Relaxed structures from a DFT study of interstitial F at the (211) twin boundary in C11b WSi2

They can include metastable forms and reference structures, such as a clean host or a free molecule. Learned potentials proposed many of the starting structures, and made any amorphous part.

A slab (FSi108W54), relaxed in r2SCAN with the first 27 atoms held:
163
Lattice="9.3358 3.9674 0 -2.8725 7.9348 0 0 0 38.05" pbc="T T F"
Si 0.029 4.459 16.328
Si 7.211 4.459 16.328
Si 2.183 8.426 16.328
W 5.057 3.091 16.752
W 0.03 7.058 16.752
W 7.212 7.058 16.752
Si 2.868 1.698 17.099
Si 5.023 5.665 17.099
Si 7.177 9.633 17.099
W 0.805 2.892 18.322
Si 3.208 4.113 18.301
Si 0.98 5.388 18.327
Si 8.161 5.387 18.327
W 2.959 6.859 18.322
Si -1.819 8.081 18.301
Si 5.363 8.081 18.301
Si 3.134 9.355 18.327
W 5.113 10.826 18.322
Si 2.838 1.694 19.545
Si 4.993 5.662 19.545
Si 7.147 9.629 19.545
W 5.024 3.082 19.888
W -0.003 7.05 19.888
W 7.179 7.05 19.888
Si 0.002 4.45 20.311
Si 7.183 4.449 20.311
Si 2.156 8.417 20.311
F 1.887 7.186 5.427
Si 8.41 6.319 6.477
Si 3.424 10.291 6.499
Si 1.2 6.187 6.611
W -0.771 4.793 7.046
W 6.457 4.804 7.059
W 1.413 8.815 7.062
Si 4.277 3.472 7.432
Si 6.413 7.435 7.42
Si -0.765 7.482 7.379
Si 4.34 5.971 7.846
Si 2.173 2.018 7.852
Si 6.48 9.942 7.851
W 0.004 0.667 8.361
W 2.177 4.622 8.361
W 4.319 8.592 8.365
Si 0.018 3.202 8.729
Si 7.208 3.198 8.739
Si 2.183 7.18 8.739
Si -0.003 5.771 9.263
Si 7.185 5.772 9.275
Si 2.163 9.744 9.27
W 5.039 4.364 9.787
W 0.016 8.328 9.768
W 7.194 8.332 9.781
Si 2.885 2.954 10.215
Si -2.143 6.927 10.196
Si 5.038 6.925 10.203
Si 0.73 1.535 10.641
Si 2.886 5.504 10.647
Si 5.039 9.469 10.645
W 0.737 4.106 11.15
W 7.918 4.104 11.153
W 2.889 8.073 11.154
Si 5.77 2.704 11.626
Si 0.74 6.671 11.618
Si 7.924 6.672 11.623
Si -1.421 5.252 12.087
Si 5.761 5.251 12.092
Si 0.734 9.216 12.089
W 3.608 3.846 12.568
W -1.417 7.815 12.563
W 5.763 7.813 12.568
Si 1.461 2.449 13.046
Si 3.617 6.417 13.048
Si 5.771 10.384 13.046
Si 1.447 4.994 13.47
Si 8.629 4.994 13.471
Si 3.602 8.96 13.472
W -0.698 3.581 13.98
W 6.483 3.581 13.982
W 1.456 7.547 13.979
Si 4.332 2.185 14.457
Si -0.694 6.153 14.456
Si 6.487 6.153 14.457
Si 4.301 4.722 14.89
Si -0.726 8.689 14.889
Si 6.456 8.689 14.889
W 2.158 3.325 15.371
W 4.312 7.293 15.371
W 6.467 11.26 15.37
Si 0.05 1.916 15.871
Si 2.204 5.883 15.871
Si 4.359 9.851 15.871
Si 0.023 1.909 20.77
Si 2.177 5.877 20.77
Si 4.331 9.844 20.77
W 2.13 3.316 21.281
W 4.284 7.284 21.281
W 6.439 11.251 21.281
Si 4.271 4.712 21.751
Si -0.756 8.679 21.751
Si 6.426 8.68 21.751
Si 4.303 2.175 22.185
Si -0.724 6.143 22.185
Si 6.457 6.143 22.185
W -0.732 3.571 22.658
W 6.449 3.571 22.658
W 1.422 7.538 22.658
Si 1.415 4.988 23.168
Si 8.597 4.988 23.168
Si 3.57 8.956 23.168
Si 1.431 2.443 23.59
Si 3.586 6.41 23.59
Si 5.74 10.378 23.59
W 3.581 3.841 24.089
W -1.446 7.808 24.089
W 5.735 7.808 24.089
Si -1.451 5.239 24.562
Si 5.73 5.239 24.562
Si 0.704 9.206 24.562
Si 5.731 2.698 25.029
Si 0.705 6.666 25.029
Si 7.886 6.666 25.029
W 0.702 4.099 25.48
W 7.883 4.099 25.48
W 2.856 8.066 25.48
Si 0.706 1.535 25.963
Si 2.861 5.502 25.963
Si 5.015 9.47 25.963
Si 2.862 2.952 26.435
Si -2.164 6.919 26.435
Si 5.017 6.919 26.435
W 5.015 4.354 26.901
W -0.012 8.322 26.901
W 7.17 8.322 26.901
Si -0.02 5.753 27.411
Si 7.161 5.753 27.411
Si 2.134 9.72 27.411
Si -0.021 3.21 27.86
Si 7.161 3.21 27.86
Si 2.134 7.177 27.86
W -0.019 0.646 28.269
W 2.135 4.613 28.269
W 4.289 8.581 28.269
Si 2.126 2.057 28.783
Si 4.28 6.025 28.783
Si 6.435 9.992 28.783
Si 4.305 3.452 29.323
Si -0.722 7.419 29.323
Si 6.459 7.419 29.323
W -0.747 4.877 29.695
W 6.434 4.877 29.695
W 1.408 8.845 29.695
Si -0.728 2.254 30.211
Si 1.426 6.221 30.211
Si 3.581 10.189 30.211
Si 1.368 3.743 30.641
Si 8.55 3.743 30.641
Si 3.523 7.71 30.641
W 1.396 1.1 30.998
W 3.55 5.067 30.997
W 5.705 9.035 30.997
Si 3.357 2.613 31.561
Si -1.67 6.58 31.561
Si 5.511 6.58 31.561

A slab (FSi108W54), relaxed in r2SCAN with the first 27 atoms held:
163
Lattice="9.3358 3.9674 0 -2.8725 7.9348 0 0 0 38.05" pbc="T T F"
Si 0.029 4.459 16.328
Si 7.211 4.459 16.328
Si 2.183 8.426 16.328
W 5.057 3.091 16.752
W 0.03 7.058 16.752
W 7.212 7.058 16.752
Si 2.868 1.698 17.099
Si 5.023 5.665 17.099
Si 7.177 9.633 17.099
W 0.805 2.892 18.322
Si 3.208 4.113 18.301
Si 0.98 5.388 18.327
Si 8.161 5.387 18.327
W 2.959 6.859 18.322
Si -1.819 8.081 18.301
Si 5.363 8.081 18.301
Si 3.134 9.355 18.327
W 5.113 10.826 18.322
Si 2.838 1.694 19.545
Si 4.993 5.662 19.545
Si 7.147 9.629 19.545
W 5.024 3.082 19.888
W -0.003 7.05 19.888
W 7.179 7.05 19.888
Si 0.002 4.45 20.311
Si 7.183 4.449 20.311
Si 2.156 8.417 20.311
F -0.267 3.225 5.428
Si 1.271 6.33 6.5
Si 3.383 10.294 6.477
Si 8.383 6.193 6.612
W 6.41 4.8 7.046
W -0.741 4.855 7.063
W 1.43 8.778 7.06
Si 4.259 3.475 7.42
Si -0.75 7.446 7.433
Si 6.417 7.489 7.38
Si 2.187 2.01 7.848
Si 4.326 5.981 7.852
Si 6.482 9.96 7.854
W 0.023 0.662 8.363
W 2.165 4.631 8.365
W 4.313 8.608 8.361
Si 0.03 3.22 8.74
Si 7.2 3.209 8.729
Si 2.182 7.172 8.74
Si 0.009 5.784 9.271
Si 7.179 5.777 9.264
Si 2.159 9.745 9.275
W 5.04 4.371 9.782
W 0.012 8.338 9.787
W 7.198 8.334 9.769
Si 2.885 2.964 10.203
Si -2.141 6.927 10.216
Si 5.039 6.933 10.196
Si 0.732 1.543 10.648
Si 2.885 5.507 10.645
Si 5.039 9.476 10.642
W 0.736 4.111 11.155
W 7.919 4.111 11.15
W 2.891 8.077 11.153
Si 5.77 2.71 11.623
Si 0.744 6.676 11.627
Si 7.922 6.677 11.618
Si -1.42 5.254 12.09
Si 5.761 5.256 12.087
Si 0.735 9.223 12.092
W 3.609 3.85 12.568
W -1.418 7.818 12.569
W 5.765 7.82 12.563
Si 1.463 2.453 13.049
Si 3.617 6.42 13.047
Si 5.771 10.388 13.046
Si 1.449 4.997 13.472
Si 8.629 4.997 13.47
Si 3.603 8.964 13.471
W -0.698 3.583 13.98
W 6.484 3.584 13.98
W 1.457 7.551 13.982
Si 4.333 2.188 14.457
Si -0.694 6.155 14.458
Si 6.487 6.155 14.456
Si 4.302 4.724 14.889
Si -0.725 8.691 14.891
Si 6.455 8.691 14.889
W 2.159 3.327 15.372
W 4.314 7.294 15.371
W 6.467 11.261 15.371
Si 0.05 1.917 15.871
Si 2.205 5.885 15.872
Si 4.358 9.852 15.871
Si 0.023 1.909 20.77
Si 2.177 5.877 20.77
Si 4.331 9.844 20.77
W 2.13 3.316 21.281
W 4.284 7.284 21.281
W 6.438 11.251 21.281
Si 4.271 4.712 21.751
Si -0.756 8.679 21.751
Si 6.425 8.679 21.751
Si 4.302 2.175 22.185
Si -0.725 6.142 22.185
Si 6.457 6.142 22.185
W -0.733 3.571 22.658
W 6.449 3.571 22.658
W 1.422 7.538 22.658
Si 1.415 4.988 23.168
Si 8.596 4.988 23.168
Si 3.569 8.955 23.168
Si 1.431 2.442 23.59
Si 3.585 6.41 23.59
Si 5.74 10.377 23.59
W 3.58 3.84 24.089
W -1.447 7.807 24.089
W 5.734 7.807 24.089
Si -1.451 5.238 24.562
Si 5.73 5.238 24.562
Si 0.703 9.205 24.562
Si 5.731 2.697 25.029
Si 0.704 6.665 25.029
Si 7.885 6.665 25.029
W 0.701 4.098 25.479
W 7.882 4.098 25.479
W 2.855 8.066 25.479
Si 0.705 1.534 25.962
Si 2.86 5.502 25.962
Si 5.014 9.469 25.962
Si 2.862 2.951 26.435
Si -2.165 6.918 26.435
Si 5.016 6.918 26.435
W 5.015 4.354 26.901
W -0.012 8.321 26.901
W 7.169 8.321 26.901
Si -0.021 5.752 27.41
Si 7.16 5.752 27.41
Si 2.133 9.719 27.41
Si -0.022 3.209 27.859
Si 7.16 3.209 27.859
Si 2.133 7.176 27.859
W -0.02 0.645 28.269
W 2.134 4.612 28.269
W 4.289 8.58 28.269
Si 2.125 2.056 28.783
Si 4.279 6.024 28.783
Si 6.434 9.991 28.783
Si 4.304 3.451 29.323
Si -0.723 7.418 29.323
Si 6.458 7.418 29.323
W -0.748 4.876 29.695
W 6.434 4.876 29.695
W 1.407 8.843 29.695
Si -0.729 2.253 30.211
Si 1.426 6.22 30.211
Si 3.58 10.188 30.211
Si 1.367 3.741 30.641
Si 8.549 3.741 30.641
Si 3.522 7.709 30.641
W 1.395 1.099 30.997
W 3.549 5.066 30.997
W 5.704 9.034 30.997
Si 3.356 2.612 31.56
Si -1.671 6.579 31.56
Si 5.51 6.579 31.56
